Relaxed point defects in WC (P-6m2)

Each is one defect in a periodic cell, named by the atoms that it adds and removes. Nearby atoms may have rearranged, and its site needn't be the most stable one. Unless it was free, the lattice is the bulk crystal's, which may come from another functional.

Ga in place of one C atom (C31GaW32), relaxed in r2SCAN:
64
Lattice="-7.2811 2.5223 -5.6716 1.4562 7.5668 -5.6716 7.2811 -2.5223 -5.6716" pbc="T T T"
W -1.45 7.571 -14.178
W 1.453 7.459 -14.1
C 1.465 4.222 -12.782
C -0.018 6.705 -12.733
C 2.926 6.712 -12.739
W 1.55 2.576 -11.421
W 0 5.033 -11.34
W 5.831 5.048 -11.344
W -2.914 5.057 -11.341
W 2.924 5.054 -11.34
W -4.359 7.559 -11.341
W -1.46 7.564 -11.338
Ga 0 1.682 -9.925
C 2.927 1.7 -9.925
C -1.474 4.202 -9.925
C 1.48 4.207 -9.925
C 4.387 4.214 -9.925
C 7.288 4.185 -9.925
C -2.909 6.728 -9.925
C -0.003 6.716 -9.925
C 2.91 6.728 -9.925
C -4.379 9.233 -9.925
W 2.903 0.005 -8.511
W 4.383 2.528 -8.511
W 7.277 2.512 -8.511
W 0 5.033 -8.511
W -2.914 5.057 -8.51
W 2.924 5.054 -8.511
W -4.359 7.559 -8.51
W -1.46 7.564 -8.512
W -1.551 2.573 -8.428
W 1.55 2.576 -8.429
C 4.342 -0.846 -7.117
C -2.939 1.677 -7.062
C -0.002 1.68 -7.079
C 2.933 1.68 -7.068
C 5.82 1.7 -7.112
C -4.348 4.202 -7.111
C -1.461 4.222 -7.067
C 1.465 4.222 -7.068
C 4.378 4.209 -7.09
C -2.903 6.731 -7.089
C -0.018 6.705 -7.117
C 2.926 6.712 -7.112
W 5.731 0.051 -5.75
W 1.453 7.459 -5.75
W -0.004 0.001 -5.659
W 2.901 0.002 -5.668
W -4.379 2.528 -5.668
W -1.457 2.518 -5.659
W 1.451 2.52 -5.66
W -0.004 5.034 -5.668
W -2.898 5.05 -5.668
C 4.356 -0.825 -4.254
C -2.922 1.683 -4.254
C -0.006 1.678 -4.254
C 2.908 1.688 -4.254
C -1.456 4.201 -4.254
C 1.46 4.197 -4.254
W -0.004 0.001 -2.849
W 2.901 0.002 -2.839
W -1.457 2.518 -2.849
W 1.451 2.52 -2.848
C -0.002 1.68 -1.428
